Relaxed structures from a DFT study of Sb on Ge's site at the 90° Shockley partial in Ge (Fd-3m)

They can include metastable forms and reference structures, such as a clean host or a free molecule. Learned potentials proposed many of the starting structures, and made any amorphous part.

The defect in the dipole's cell (Ge575Sb, charge +1), relaxed in r2SCAN:
576
Lattice="19.6782 -19.7375 0.0104 21.9969 19.7375 -0.0297 0 0 16.0607" pbc="T T T"
Ge 20.507 -16.854 0.015
Ge 22.788 -16.017 0.013
Ge 15.739 -13.557 0.012
Ge 22.695 -13.56 0.009
Ge 18.058 -12.733 0.014
Ge 24.974 -12.696 0.006
Ge 11.009 -10.291 0.017
Ge 18.023 -10.266 0.01
Ge 24.943 -10.255 0.003
Ge 20.345 -9.449 0.007
Ge 20.373 -6.987 0.008
Ge 27.255 -7.006 -0.006
Ge 15.732 -6.158 0.002
Ge 22.697 -6.164 0.003
Ge 29.564 -6.218 0.015
Ge 8.613 -6.143 0.009
Ge 29.557 -3.776 0.021
Ge 15.833 -3.688 0.002
Ge 22.799 -3.703 0.004
Ge 3.831 -2.877 0.02
Ge 18.205 -2.878 0.001
Ge 25.132 -2.879 -0.007
Ge 18.519 -0.426 0.009
Ge 1.133 0.417 0.031
Ge 20.853 0.419 -0.011
Ge 35.531 2.836 0.004
Ge 7.673 2.917 -0.005
Ge 21.15 2.871 0.001
Ge 14.357 3.019 0.016
Ge 30.612 3.588 0.038
Ge 23.497 3.703 0
Ge 37.837 3.714 -0.005
Ge 16.66 3.765 0.003
Ge 30.652 6.095 0.012
Ge 16.721 6.2 0.005
Ge 23.608 6.164 -0.001
Ge 33.002 6.94 -0.01
Ge 19.026 7.005 -0.002
Ge 25.95 6.976 0.001
Ge 25.982 9.445 -0.003
Ge 12.158 9.455 -0.015
Ge 19.048 9.453 0
Ge 14.459 10.249 0.021
Ge 21.351 10.281 -0.008
Ge 28.315 10.262 0.009
Ge 21.317 12.738 -0.011
Ge 28.291 12.74 -0.005
Ge 16.724 13.497 -0.018
Ge 23.621 13.564 -0.012
Ge 23.526 16.024 -0.014
Ge 18.903 16.833 -0.019
Ge 31.897 -3.141 0.132
Ge 3.498 -0.413 0.081
Ge 7.951 0.45 0.071
Ge 14.436 12.682 0.053
Ge 13.924 0.642 0.274
Sb 32.464 -0.619 0.663
Ge 11.605 0.649 1.304
Ge 34.937 -0.638 1.771
Ge 11.043 3.001 1.84
Ge 12.198 -6.081 1.943
Ge 12.233 -3.576 1.875
Ge 24.335 0.408 1.938
Ge 8.716 7.065 1.937
Ge 17.052 -16.849 2.023
Ge 19.346 -16.011 2.024
Ge 19.238 -13.554 2.018
Ge 26.124 -13.527 1.998
Ge 14.511 -12.789 2.02
Ge 21.54 -12.73 2.015
Ge 14.503 -10.292 2.011
Ge 21.503 -10.273 2.012
Ge 28.375 -10.251 1.982
Ge 16.843 -9.461 2.02
Ge 30.69 -9.5 2.001
Ge 9.839 -9.434 2.026
Ge 23.806 -9.44 2.012
Ge 30.681 -7.081 2.011
Ge 16.874 -6.981 2.022
Ge 23.829 -6.989 2.011
Ge 9.845 -6.924 2.012
Ge 19.22 -6.169 2.017
Ge 26.14 -6.173 2.004
Ge 5.035 -3.688 2.034
Ge 19.324 -3.702 2.02
Ge 26.223 -3.719 2.006
Ge 35.237 -3.049 2.009
Ge 21.673 -2.875 2.009
Ge 7.356 -2.826 2.043
Ge 14.678 -2.815 1.987
Ge 28.761 -0.453 1.97
Ge 21.962 -0.42 1.99
Ge 17.49 0.424 2.038
Ge 39.376 0.425 1.985
Ge 4.266 2.887 2.014
Ge 17.717 2.881 2.014
Ge 24.654 2.861 1.995
Ge 34.187 3.541 2.008
Ge 27.048 3.648 1.992
Ge 20.039 3.706 2.01
Ge 6.51 3.768 1.98
Ge 13.272 3.897 1.997
Ge 27.127 6.13 1.997
Ge 34.163 6.064 1.996
Ge 20.145 6.163 2.006
Ge 13.299 6.302 2.01
Ge 29.489 6.925 2.037
Ge 15.609 7.032 2.013
Ge 22.465 6.995 2.004
Ge 29.508 9.43 2.013
Ge 15.613 9.459 2.024
Ge 22.5 9.457 2.003
Ge 17.905 10.277 2.007
Ge 24.821 10.281 2.002
Ge 17.869 12.72 2.006
Ge 24.796 12.747 1.999
Ge 20.155 13.553 1.999
Ge 27.116 13.581 2.002
Ge 20.057 16.004 1.99
Ge 22.334 16.847 1.991
Ge 22.023 19.31 2.001
Ge 32.974 -6.3 2.106
Ge 28.538 -2.919 2.051
Ge 15.177 -0.384 2.084
Ge 4.672 0.436 2.087
Ge 31.712 2.812 2.129
Ge 32.965 -3.875 2.181
Ge 7.086 -0.355 2.196
Ge 30.996 0.447 2.542
Ge 11.741 -0.356 3.607
Ge 11.131 -2.764 3.91
Ge 38.203 -0.44 3.943
Ge 35.801 0.379 3.882
Ge 9.887 3.853 3.861
Ge 9.873 6.276 3.921
Ge 20.517 -16.849 4.031
Ge 22.795 -16.008 4.031
Ge 15.733 -13.575 4.023
Ge 22.692 -13.558 4.023
Ge 18.053 -12.746 4.024
Ge 24.979 -12.729 4.016
Ge 11.008 -10.297 4.029
Ge 18.023 -10.28 4.022
Ge 24.938 -10.286 4.015
Ge 20.344 -9.459 4.02
Ge 27.23 -9.469 3.997
Ge 13.336 -9.425 4.01
Ge 20.374 -6.998 4.019
Ge 27.229 -7.042 4.01
Ge 13.351 -6.921 3.986
Ge 29.541 -6.314 4.014
Ge 22.693 -6.168 4.017
Ge 8.683 -6.054 4.031
Ge 15.714 -6.129 4.027
Ge 29.563 -3.908 4.031
Ge 22.793 -3.711 4.013
Ge 15.787 -3.647 4.034
Ge 8.671 -3.533 4.023
Ge 3.802 -2.887 4.03
Ge 18.181 -2.863 4.029
Ge 25.114 -2.887 4.011
Ge 3.479 -0.423 4.036
Ge 25.33 -0.43 3.991
Ge 1.153 0.426 4.011
Ge 20.869 0.417 4.033
Ge 27.64 0.385 3.957
Ge 28.156 2.817 4.041
Ge 35.498 2.844 3.992
Ge 14.293 2.908 3.981
Ge 21.162 2.871 4.014
Ge 7.622 3.016 4.014
Ge 16.605 3.711 4.017
Ge 23.511 3.7 4.003
Ge 37.822 3.695 3.993
Ge 16.699 6.164 4.019
Ge 23.62 6.167 4.005
Ge 33 6.931 4.016
Ge 19.008 6.982 4.012
Ge 25.965 6.982 4.002
Ge 12.16 7.069 4.014
Ge 19.038 9.433 4.01
Ge 12.153 9.487 4.021
Ge 26.002 9.462 4.003
Ge 14.467 10.236 4.041
Ge 21.34 10.269 4.011
Ge 28.34 10.297 4.013
Ge 21.308 12.726 4.008
Ge 28.339 12.794 4.004
Ge 16.723 13.514 4.026
Ge 23.61 13.553 4.004
Ge 23.506 16.01 3.999
Ge 18.909 16.844 3.999
Ge 36.345 -3.782 4.053
Ge 18.497 -0.41 4.085
Ge 14.034 0.446 4.063
Ge 30.641 6.101 4.086
Ge 14.454 12.657 4.081
Ge 31.788 -3.004 4.187
Ge 30.599 3.6 4.167
Ge 8.051 0.628 4.299
Ge 31.219 -0.663 4.779
Ge 10.36 0.64 5.341
Ge 28.891 -0.652 5.766
Ge 10.922 2.981 5.87
Ge 17.025 -16.861 6.036
Ge 19.327 -16.025 6.037
Ge 19.226 -13.566 6.035
Ge 26.123 -13.511 6.038
Ge 14.557 -12.736 6.03
Ge 21.531 -12.742 6.033
Ge 14.528 -10.259 6.015
Ge 21.491 -10.285 6.03
Ge 28.384 -10.261 6
Ge 23.795 -9.46 6.022
Ge 30.684 -9.466 6.036
Ge 9.837 -9.44 6.038
Ge 16.861 -9.445 6.026
Ge 16.89 -6.976 6.023
Ge 23.811 -7.013 6.025
Ge 30.678 -7.045 6.045
Ge 9.844 -6.935 6.034
Ge 19.231 -6.167 6.025
Ge 26.117 -6.21 6.018
Ge 12.192 -6.089 6.01
Ge 26.171 -3.775 6.022
Ge 5.018 -3.71 6.027
Ge 19.337 -3.706 6.024
Ge 12.221 -3.586 5.985
Ge 28.473 -3.032 6.012
Ge 21.683 -2.874 6.023
Ge 35.172 -2.925 6.03
Ge 7.319 -2.822 6.019
Ge 34.893 -0.458 5.968
Ge 21.974 -0.422 6.035
Ge 24.304 0.425 6.018
Ge 39.364 0.414 5.95
Ge 4.272 2.9 6.028
Ge 17.704 2.873 6.027
Ge 24.628 2.877 6.023
Ge 13.232 3.741 5.997
Ge 20.035 3.698 6.019
Ge 27 3.691 6.025
Ge 34.318 3.675 6.035
Ge 6.522 3.792 6.042
Ge 13.267 6.186 6.005
Ge 20.143 6.159 6.019
Ge 27.107 6.161 6.022
Ge 34.233 6.15 6.018
Ge 8.732 7.045 5.955
Ge 15.574 6.986 6.028
Ge 22.467 6.984 6.015
Ge 15.596 9.425 6.044
Ge 22.5 9.446 6.015
Ge 29.496 9.459 6.031
Ge 17.897 10.243 6.02
Ge 24.821 10.266 6.013
Ge 17.874 12.685 6.018
Ge 24.791 12.733 6.009
Ge 20.152 13.553 6.013
Ge 27.108 13.562 6.01
Ge 20.064 16.011 6.012
Ge 22.344 16.852 6.008
Ge 22.048 19.318 5.984
Ge 32.976 -6.271 6.086
Ge 32.955 -3.849 6.139
Ge 14.632 -2.814 6.067
Ge 6.805 -0.384 6.128
Ge 4.503 0.433 6.067
Ge 17.319 0.429 6.095
Ge 31.994 2.811 6.143
Ge 29.459 6.973 6.058
Ge 14.893 -0.346 6.202
Ge 32.621 0.4 6.449
Ge 10.229 -0.389 7.619
Ge 10.852 -2.801 7.916
Ge 27.924 0.348 7.856
Ge 36.045 0.383 7.934
Ge 9.89 3.841 7.911
Ge 20.51 -16.854 8.046
Ge 22.79 -16.016 8.044
Ge 15.738 -13.561 8.043
Ge 22.697 -13.559 8.04
Ge 18.057 -12.734 8.044
Ge 24.975 -12.694 8.037
Ge 11.008 -10.291 8.047
Ge 18.022 -10.267 8.04
Ge 24.946 -10.252 8.033
Ge 13.346 -9.451 8.025
Ge 20.344 -9.449 8.038
Ge 27.248 -9.436 8.008
Ge 13.377 -6.963 8.001
Ge 20.372 -6.987 8.038
Ge 27.266 -6.996 8.024
Ge 15.731 -6.158 8.033
Ge 22.696 -6.165 8.034
Ge 29.573 -6.197 8.046
Ge 8.613 -6.142 8.039
Ge 36.328 -3.8 8.01
Ge 8.529 -3.666 8.028
Ge 15.832 -3.688 8.033
Ge 22.797 -3.703 8.035
Ge 18.204 -2.878 8.032
Ge 25.128 -2.879 8.026
Ge 18.517 -0.426 8.04
Ge 25.504 -0.434 7.96
Ge 38.348 -0.437 7.987
Ge 20.85 0.419 8.022
Ge 28.203 2.815 7.987
Ge 35.531 2.822 8.038
Ge 7.673 2.918 8.025
Ge 21.149 2.871 8.032
Ge 14.357 3.019 8.046
Ge 23.495 3.704 8.031
Ge 37.833 3.711 8.027
Ge 16.66 3.763 8.033
Ge 30.649 6.095 8.044
Ge 16.722 6.199 8.035
Ge 23.607 6.165 8.029
Ge 9.865 6.262 7.964
Ge 32.998 6.941 8.022
Ge 12.164 7.034 8.007
Ge 19.027 7.005 8.028
Ge 25.948 6.977 8.032
Ge 25.982 9.446 8.028
Ge 12.159 9.454 8.015
Ge 19.049 9.452 8.031
Ge 21.352 10.28 8.023
Ge 28.313 10.266 8.04
Ge 21.318 12.737 8.02
Ge 28.29 12.743 8.026
Ge 16.722 13.503 8.013
Ge 23.622 13.564 8.019
Ge 23.527 16.024 8.017
Ge 18.899 16.833 8.014
Ge 29.608 -3.751 8.056
Ge 3.832 -2.877 8.05
Ge 3.501 -0.413 8.112
Ge 1.137 0.417 8.062
Ge 7.951 0.45 8.101
Ge 30.615 3.592 8.069
Ge 14.459 10.25 8.05
Ge 14.435 12.682 8.083
Ge 31.918 -2.985 8.176
Ge 13.924 0.642 8.305
Ge 32.486 -0.645 8.713
Ge 11.605 0.649 9.334
Ge 34.795 -0.634 9.757
Ge 12.233 -3.576 9.905
Ge 11.043 3.001 9.871
Ge 19.238 -13.555 10.048
Ge 26.124 -13.527 10.028
Ge 14.507 -12.791 10.049
Ge 21.54 -12.73 10.045
Ge 14.503 -10.294 10.041
Ge 21.503 -10.273 10.041
Ge 28.376 -10.251 10.011
Ge 16.842 -9.461 10.05
Ge 30.689 -9.5 10.03
Ge 23.806 -9.44 10.042
Ge 30.682 -7.083 10.035
Ge 23.83 -6.989 10.04
Ge 9.845 -6.923 10.043
Ge 19.219 -6.17 10.048
Ge 26.14 -6.172 10.032
Ge 12.198 -6.08 9.973
Ge 26.228 -3.719 10.034
Ge 35.224 -3.022 10.036
Ge 21.671 -2.875 10.039
Ge 14.677 -2.815 10.018
Ge 28.789 -0.452 9.985
Ge 21.961 -0.42 10.022
Ge 24.332 0.408 9.97
Ge 39.38 0.423 10.012
Ge 4.266 2.887 10.045
Ge 17.717 2.881 10.046
Ge 24.653 2.861 10.025
Ge 34.174 3.535 10.029
Ge 27.047 3.649 10.019
Ge 20.039 3.706 10.041
Ge 6.511 3.769 10.01
Ge 13.272 3.897 10.027
Ge 27.126 6.131 10.027
Ge 34.162 6.058 10.023
Ge 20.145 6.162 10.037
Ge 13.299 6.301 10.039
Ge 15.609 7.031 10.042
Ge 22.464 6.995 10.035
Ge 8.716 7.065 9.966
Ge 29.507 9.433 10.044
Ge 22.5 9.456 10.034
Ge 17.905 10.277 10.037
Ge 24.821 10.281 10.033
Ge 17.869 12.721 10.034
Ge 24.797 12.747 10.03
Ge 20.155 13.553 10.029
Ge 27.116 13.582 10.033
Ge 20.057 16.003 10.019
Ge 22.334 16.846 10.021
Ge 22.026 19.309 10.031
Ge 17.054 -16.851 10.052
Ge 19.347 -16.012 10.054
Ge 9.839 -9.433 10.056
Ge 16.874 -6.982 10.052
Ge 32.969 -6.29 10.126
Ge 5.036 -3.688 10.064
Ge 19.323 -3.702 10.051
Ge 28.54 -2.915 10.068
Ge 7.357 -2.826 10.073
Ge 15.176 -0.384 10.116
Ge 4.673 0.436 10.118
Ge 17.49 0.424 10.07
Ge 31.711 2.768 10.14
Ge 29.487 6.929 10.065
Ge 15.613 9.457 10.051
Ge 32.96 -3.868 10.176
Ge 7.087 -0.355 10.227
Ge 31.082 0.362 10.415
Ge 11.74 -0.356 11.638
Ge 35.786 0.36 11.841
Ge 11.131 -2.764 11.94
Ge 9.887 3.853 11.891
Ge 24.979 -12.729 12.046
Ge 24.937 -10.286 12.045
Ge 20.344 -9.459 12.049
Ge 27.23 -9.47 12.027
Ge 13.336 -9.425 12.039
Ge 20.374 -6.998 12.049
Ge 27.228 -7.044 12.037
Ge 13.351 -6.921 12.016
Ge 29.539 -6.317 12.038
Ge 22.694 -6.167 12.046
Ge 29.562 -3.913 12.048
Ge 22.795 -3.71 12.042
Ge 25.116 -2.885 12.035
Ge 25.344 -0.428 12.016
Ge 38.194 -0.44 11.96
Ge 1.155 0.426 12.039
Ge 27.659 0.384 11.969
Ge 35.496 2.83 12.006
Ge 14.293 2.908 12.011
Ge 21.163 2.871 12.045
Ge 7.622 3.016 12.044
Ge 16.605 3.711 12.048
Ge 23.511 3.7 12.034
Ge 37.818 3.691 12.018
Ge 16.698 6.164 12.049
Ge 23.621 6.167 12.037
Ge 9.872 6.275 11.95
Ge 33 6.931 12.04
Ge 19.008 6.982 12.042
Ge 25.965 6.982 12.032
Ge 12.16 7.068 12.043
Ge 19.038 9.433 12.04
Ge 12.152 9.486 12.049
Ge 26.002 9.462 12.034
Ge 21.34 10.269 12.041
Ge 28.34 10.297 12.043
Ge 21.308 12.726 12.037
Ge 28.339 12.793 12.035
Ge 23.61 13.553 12.035
Ge 23.506 16.01 12.028
Ge 18.907 16.845 12.026
Ge 20.517 -16.85 12.061
Ge 22.795 -16.009 12.062
Ge 15.732 -13.578 12.05
Ge 22.692 -13.559 12.053
Ge 18.052 -12.747 12.053
Ge 11.008 -10.297 12.058
Ge 18.023 -10.281 12.051
Ge 8.683 -6.054 12.061
Ge 15.714 -6.129 12.057
Ge 36.341 -3.778 12.065
Ge 15.787 -3.647 12.065
Ge 8.671 -3.533 12.054
Ge 3.802 -2.887 12.061
Ge 18.181 -2.863 12.06
Ge 3.48 -0.423 12.066
Ge 18.498 -0.41 12.117
Ge 14.034 0.446 12.094
Ge 20.87 0.417 12.065
Ge 28.157 2.816 12.066
Ge 30.643 6.095 12.106
Ge 14.467 10.234 12.067
Ge 14.454 12.654 12.094
Ge 16.722 13.517 12.052
Ge 31.793 -3.018 12.187
Ge 30.596 3.593 12.162
Ge 8.05 0.628 12.33
Ge 31.211 -0.671 12.695
Ge 10.36 0.64 13.372
Ge 28.913 -0.647 13.778
Ge 10.922 2.981 13.9
Ge 14.53 -10.256 14.044
Ge 28.382 -10.263 14.029
Ge 26.118 -6.209 14.045
Ge 12.192 -6.089 14.04
Ge 26.171 -3.772 14.047
Ge 12.221 -3.586 14.015
Ge 28.474 -3.026 14.023
Ge 7.318 -2.822 14.05
Ge 34.936 -0.461 13.965
Ge 24.315 0.424 14.044
Ge 39.363 0.415 13.965
Ge 13.232 3.742 14.028
Ge 20.035 3.698 14.049
Ge 27.003 3.69 14.05
Ge 13.267 6.187 14.036
Ge 20.143 6.159 14.05
Ge 34.237 6.157 14.044
Ge 8.732 7.043 13.985
Ge 22.467 6.984 14.046
Ge 22.499 9.446 14.046
Ge 17.897 10.243 14.049
Ge 24.821 10.266 14.044
Ge 17.874 12.685 14.043
Ge 24.791 12.733 14.04
Ge 20.151 13.553 14.043
Ge 27.108 13.562 14.041
Ge 20.064 16.011 14.037
Ge 22.344 16.851 14.037
Ge 22.047 19.318 14.011
Ge 17.023 -16.86 14.061
Ge 19.326 -16.025 14.067
Ge 19.226 -13.565 14.065
Ge 26.123 -13.512 14.068
Ge 14.56 -12.733 14.057
Ge 21.531 -12.742 14.063
Ge 21.491 -10.285 14.06
Ge 23.795 -9.46 14.052
Ge 30.683 -9.469 14.065
Ge 9.838 -9.441 14.067
Ge 16.863 -9.443 14.056
Ge 16.891 -6.975 14.053
Ge 23.812 -7.012 14.054
Ge 30.675 -7.049 14.07
Ge 9.844 -6.936 14.065
Ge 32.98 -6.292 14.107
Ge 19.232 -6.166 14.055
Ge 32.965 -3.871 14.128
Ge 5.017 -3.71 14.058
Ge 19.34 -3.705 14.054
Ge 21.686 -2.874 14.052
Ge 35.177 -2.933 14.053
Ge 14.632 -2.814 14.098
Ge 21.981 -0.422 14.065
Ge 4.503 0.433 14.098
Ge 17.319 0.429 14.126
Ge 4.272 2.9 14.058
Ge 17.704 2.873 14.058
Ge 24.631 2.876 14.053
Ge 31.99 2.857 14.148
Ge 34.329 3.683 14.051
Ge 6.522 3.792 14.073
Ge 27.109 6.159 14.052
Ge 15.574 6.987 14.058
Ge 29.463 6.967 14.082
Ge 15.595 9.426 14.073
Ge 29.498 9.455 14.06
Ge 6.805 -0.384 14.159
Ge 14.893 -0.346 14.233
Ge 32.656 0.45 14.275
Ge 10.229 -0.389 15.65
Ge 10.852 -2.802 15.946
Ge 27.94 0.349 15.879
Ge 36.063 0.401 15.94
Ge 9.89 3.841 15.941
Ge 27.245 -9.443 16.038
Ge 13.378 -6.963 16.031
Ge 36.334 -3.806 16.033
Ge 25.512 -0.435 15.989
Ge 38.362 -0.435 16.01
Ge 28.201 2.815 16.017
Ge 9.865 6.262 15.995
Ge 12.164 7.034 16.038
Ge 13.347 -9.451 16.055
Ge 8.529 -3.667 16.059
